Relaxed surfaces of MnGaCu4Ba4 (P2/m)

Miller indices refer to the conventional cell with roughly a = 7.6 Å, b = 4.3 Å, c = 9.4 Å, beta = 94.0°. A slab's termination, or an adsorbate's site, needn't be the most stable one. Unless it was free, the lattice is the bulk crystal's, which may come from another functional.

A (001) slab (16 Ba, 16 Cu, 4 Ga and 4 Mn atoms), relaxed in r2SCAN+rVV10:
40
Lattice="4.3144 0 0 0 15.233 0 0 0 30.5903" pbc="T T F"
Ba 2.157 1.187 7.995
Ba 0 4.924 7.979
Ba 2.157 8.804 7.995
Ba 0 12.541 7.979
Cu 0 2.458 10.239
Cu 2.157 6.206 10.199
Cu 0 10.075 10.239
Cu 2.157 13.822 10.199
Mn 0 7.518 10.546
Mn 0 15.134 10.546
Ga 2.157 3.709 10.596
Ga 2.157 11.326 10.596
Cu 2.157 1.202 10.999
Cu 0 4.961 10.965
Cu 2.157 8.819 10.999
Cu 0 12.577 10.965
Ba 2.157 6.26 13.23
Ba 2.157 13.877 13.23
Ba 0 2.481 13.275
Ba 0 10.097 13.275
Ba 0 4.438 17.315
Ba 0 12.055 17.315
Ba 2.157 0.659 17.36
Ba 2.157 8.275 17.36
Cu 0 1.958 19.625
Cu 2.157 5.717 19.591
Cu 0 9.575 19.625
Cu 2.157 13.334 19.591
Ga 2.157 3.21 19.995
Mn 0 7.018 20.045
Ga 2.157 10.826 19.995
Mn 0 14.635 20.045
Cu 2.157 0.713 20.391
Cu 0 4.461 20.352
Cu 2.157 8.33 20.391
Cu 0 12.077 20.352
Ba 0 1.995 22.612
Ba 2.157 5.732 22.595
Ba 0 9.611 22.612
Ba 2.157 13.348 22.595
